Relaxed structures from a DFT study of NiSi (Pnma); MnP-type structure, axes b < a < c, in tension along [011]

They can include metastable forms, forms that only their symmetry keeps from distorting, and reference structures, such as a clean host or a free molecule. Many lattices were held, and may come from another functional.

The crystal (NiSi), relaxed in r2SCAN with its tensile strain held at 1% and its other strains free:
{"group": "P2_1/c", "cell": {"a": 3.34, "b": 5.103, "c": 6.504, "beta": 120.38}, "sites": [["Ni", "4e", 0.0595, 0.5076, 0.8102], ["Si", "4e", 0.3335, 0.1793, 0.0824]]}

The crystal (NiSi), relaxed in r2SCAN with its tensile strain held at 2.5% and its other strains free:
{"group": "P2_1/c", "cell": {"a": 3.329, "b": 5.095, "c": 6.521, "beta": 119.38}, "sites": [["Ni", "4e", 0.0568, 0.5071, 0.8088], ["Si", "4e", 0.3334, 0.1803, 0.0805]]}

The crystal (NiSi), relaxed in r2SCAN with its tensile strain held at 5% and its other strains free:
{"group": "P2_1/c", "cell": {"a": 3.318, "b": 5.068, "c": 6.552, "beta": 117.77}, "sites": [["Ni", "4e", 0.0492, 0.5061, 0.8053], ["Si", "4e", 0.3336, 0.1827, 0.0779]]}

The crystal (NiSi), relaxed in r2SCAN with its tensile strain held at 7.5% and its other strains free:
{"group": "P2_1/c", "cell": {"a": 3.336, "b": 5.007, "c": 6.566, "beta": 116.39}, "sites": [["Ni", "4e", 0.4627, 0.0056, 0.1997], ["Si", "4e", 0.1644, 0.6861, 0.9234]]}

The crystal (NiSi), relaxed in r2SCAN with its tensile strain held at 10% and its other strains free:
{"group": "P2_1/c", "cell": {"a": 3.328, "b": 4.971, "c": 6.578, "beta": 114.71}, "sites": [["Ni", "4e", 0.0231, 0.5044, 0.7944], ["Si", "4e", 0.3376, 0.1911, 0.0736]]}

The crystal (NiSi), relaxed in r2SCAN with its tensile strain held at 12.5% and its other strains free:
{"group": "P2_1/c", "cell": {"a": 3.336, "b": 4.929, "c": 6.583, "beta": 113.14}, "sites": [["Ni", "4e", 0.4867, 0.0039, 0.2096], ["Si", "4e", 0.1573, 0.6959, 0.9283]]}

The crystal (NiSi), relaxed in r2SCAN with its tensile strain held at 8.75% and its other strains free:
{"group": "P2_1/c", "cell": {"a": 3.331, "b": 4.99, "c": 6.571, "beta": 115.54}, "sites": [["Ni", "4e", 0.4701, 0.005, 0.2025], ["Si", "4e", 0.1635, 0.6885, 0.9249]]}

The crystal (NiSi), relaxed in r2SCAN with its tensile strain held at 9.38% and its other strains free:
{"group": "P2_1/c", "cell": {"a": 3.33, "b": 4.981, "c": 6.573, "beta": 115.11}, "sites": [["Ni", "4e", 0.4739, 0.0047, 0.2041], ["Si", "4e", 0.1629, 0.6898, 0.9257]]}

The crystal (NiSi), relaxed in r2SCAN with its tensile strain held at 15% and its other strains free:
{"group": "P2_1/c", "cell": {"a": 3.385, "b": 4.857, "c": 6.581, "beta": 112.03}, "sites": [["Ni", "4e", 0.4936, 0.0034, 0.2146], ["Si", "4e", 0.1481, 0.7028, 0.9282]]}

The crystal (NiSi), relaxed in r2SCAN with its tensile strain held at 11.25% and its other strains free:
{"group": "P2_1/c", "cell": {"a": 3.327, "b": 4.952, "c": 6.582, "beta": 113.88}, "sites": [["Ni", "4e", 0.4827, 0.004, 0.2079], ["Si", "4e", 0.1602, 0.6936, 0.9276]]}

The crystal (NiSi), relaxed in r2SCAN with its tensile strain held at 11.87% and its other strains free:
{"group": "P2_1/c", "cell": {"a": 3.331, "b": 4.94, "c": 6.583, "beta": 113.51}, "sites": [["Ni", "4e", 0.0151, 0.5037, 0.791], ["Si", "4e", 0.3415, 0.1951, 0.0721]]}

The crystal (NiSi), relaxed in r2SCAN with its tensile strain held at 17.5% and its other strains free:
{"group": "P2_1/c", "cell": {"a": 3.44, "b": 4.795, "c": 6.558, "beta": 110.89}, "sites": [["Ni", "4e", 0.4963, 0.0031, 0.2184], ["Si", "4e", 0.1356, 0.7113, 0.9274]]}

The crystal (NiSi), relaxed in r2SCAN with its tensile strain held at 20% and its other strains free:
{"group": "P2_1/c", "cell": {"a": 3.724, "b": 4.732, "c": 5.957, "beta": 109.96}, "sites": [["Ni", "4e", 0.4999, 0.0002, 0.2506], ["Si", "4e", 0.088, 0.7499, 0.9094]]}

The crystal (NiSi), relaxed in r2SCAN with its tensile strain held at 6.25% and its other strains free:
{"group": "P2_1/c", "cell": {"a": 3.329, "b": 5.036, "c": 6.559, "beta": 117.1}, "sites": [["Ni", "4e", 0.0444, 0.506, 0.8032], ["Si", "4e", 0.3347, 0.1841, 0.0774]]}

The crystal (NiSi), relaxed in r2SCAN with its tensile strain held at 18.75% and its other strains free:
{"group": "P2_1/c", "cell": {"a": 3.466, "b": 4.773, "c": 6.536, "beta": 110.26}, "sites": [["Ni", "4e", 0.0023, 0.503, 0.7797], ["Si", "4e", 0.3716, 0.2163, 0.0728]]}

The crystal (NiSi), relaxed in r2SCAN with its tensile strain held at 19.69% and its other strains free:
{"group": "P2_1/c", "cell": {"a": 3.495, "b": 4.752, "c": 6.508, "beta": 109.84}, "sites": [["Ni", "4e", 0.4978, 0.0025, 0.2216], ["Si", "4e", 0.122, 0.7204, 0.9264]]}

The crystal (NiSi), relaxed in r2SCAN with its tensile strain held at 19.38% and its other strains free:
{"group": "P2_1/c", "cell": {"a": 3.487, "b": 4.758, "c": 6.514, "beta": 109.97}, "sites": [["Ni", "4e", 0.498, 0.0025, 0.2215], ["Si", "4e", 0.1239, 0.7193, 0.9267]]}

The crystal (NiSi), relaxed in PBEsol with its tensile strain held at 1% and its other strains free:
{"group": "P2_1/c", "cell": {"a": 3.353, "b": 5.098, "c": 6.469, "beta": 120.69}, "sites": [["Ni", "4e", 0.4382, 0.009, 0.1878], ["Si", "4e", 0.163, 0.6793, 0.9144]]}

The crystal (NiSi), relaxed in PBEsol with its tensile strain held at 2.5% and its other strains free:
{"group": "P2_1/c", "cell": {"a": 3.341, "b": 5.089, "c": 6.487, "beta": 119.68}, "sites": [["Ni", "4e", 0.4406, 0.0083, 0.1892], ["Si", "4e", 0.1631, 0.6803, 0.9163]]}

The crystal (NiSi), relaxed in PBEsol with its tensile strain held at 5% and its other strains free:
{"group": "P2_1/c", "cell": {"a": 3.326, "b": 5.066, "c": 6.516, "beta": 118.03}, "sites": [["Ni", "4e", 0.0529, 0.5072, 0.8078], ["Si", "4e", 0.3371, 0.1826, 0.0808]]}

The crystal (NiSi), relaxed in PBEsol with its tensile strain held at 10% and its other strains free:
{"group": "P2_1/c", "cell": {"a": 3.325, "b": 4.972, "c": 6.543, "beta": 114.85}, "sites": [["Ni", "4e", 0.4721, 0.0052, 0.2029], ["Si", "4e", 0.1582, 0.6911, 0.9243]]}

The crystal (NiSi), relaxed in PBEsol with its tensile strain held at 6.25% and its other strains free:
{"group": "P2_1/c", "cell": {"a": 3.329, "b": 5.04, "c": 6.525, "beta": 117.29}, "sites": [["Ni", "4e", 0.4523, 0.0068, 0.1945], ["Si", "4e", 0.1618, 0.6842, 0.9202]]}

The crystal (NiSi), relaxed in PBEsol with its tensile strain held at 9.38% and its other strains free:
{"group": "P2_1/c", "cell": {"a": 3.332, "b": 4.981, "c": 6.54, "beta": 115.33}, "sites": [["Ni", "4e", 0.4683, 0.0055, 0.2014], ["Si", "4e", 0.159, 0.6897, 0.9232]]}

The crystal (NiSi), relaxed in PBEsol with its tensile strain held at 8.75% and its other strains free:
{"group": "P2_1/c", "cell": {"a": 3.336, "b": 4.987, "c": 6.538, "beta": 115.78}, "sites": [["Ni", "4e", 0.0351, 0.5059, 0.8], ["Si", "4e", 0.3406, 0.1884, 0.0777]]}

The crystal (NiSi), relaxed in PBEsol with its tensile strain held at 8.23% and its other strains free:
{"group": "P2_1/c", "cell": {"a": 3.337, "b": 4.996, "c": 6.536, "beta": 116.13}, "sites": [["Ni", "4e", 0.4619, 0.0061, 0.1988], ["Si", "4e", 0.1598, 0.6874, 0.9217]]}

The crystal (NiSi), relaxed in PBEsol with its tensile strain held at 7.5% and its other strains free:
{"group": "P2_1/c", "cell": {"a": 3.338, "b": 5.009, "c": 6.533, "beta": 116.6}, "sites": [["Ni", "4e", 0.0419, 0.5065, 0.8029], ["Si", "4e", 0.3395, 0.1861, 0.0791]]}

The crystal (NiSi), relaxed in RPBE with its tensile strain held at 1% and its other strains free:
{"group": "P2_1/c", "cell": {"a": 3.365, "b": 5.209, "c": 6.608, "beta": 120.09}, "sites": [["Ni", "4e", 0.44, 0.0074, 0.1894], ["Si", "4e", 0.1675, 0.6791, 0.9189]]}

The crystal (NiSi), relaxed in RPBE with its tensile strain held at 2.5% and its other strains free:
{"group": "P2_1/c", "cell": {"a": 3.353, "b": 5.199, "c": 6.626, "beta": 119.07}, "sites": [["Ni", "4e", 0.0576, 0.5068, 0.8093], ["Si", "4e", 0.3326, 0.18, 0.0793]]}

The crystal (NiSi), relaxed in RPBE with its tensile strain held at 5% and its other strains free:
{"group": "P2_1/c", "cell": {"a": 3.346, "b": 5.17, "c": 6.652, "beta": 117.47}, "sites": [["Ni", "4e", 0.4494, 0.006, 0.1938], ["Si", "4e", 0.1667, 0.6822, 0.9231]]}

The crystal (NiSi), relaxed in RPBE with its tensile strain held at 10% and its other strains free:
{"group": "P2_1/c", "cell": {"a": 3.31, "b": 5.106, "c": 6.683, "beta": 113.9}, "sites": [["Ni", "4e", 0.0246, 0.5036, 0.7962], ["Si", "4e", 0.3368, 0.1906, 0.0706]]}

The crystal (NiSi), relaxed in RPBE with its tensile strain held at 6.25% and its other strains free:
{"group": "P2_1/c", "cell": {"a": 3.346, "b": 5.147, "c": 6.66, "beta": 116.69}, "sites": [["Ni", "4e", 0.0452, 0.5056, 0.3041], ["Si", "4e", 0.3341, 0.1838, 0.5758]]}

The crystal (NiSi), relaxed in RPBE with its tensile strain held at 7.5% and its other strains free:
{"group": "P2_1/c", "cell": {"a": 3.349, "b": 5.122, "c": 6.666, "beta": 115.91}, "sites": [["Ni", "4e", 0.4611, 0.0051, 0.1984], ["Si", "4e", 0.1648, 0.6856, 0.9252]]}
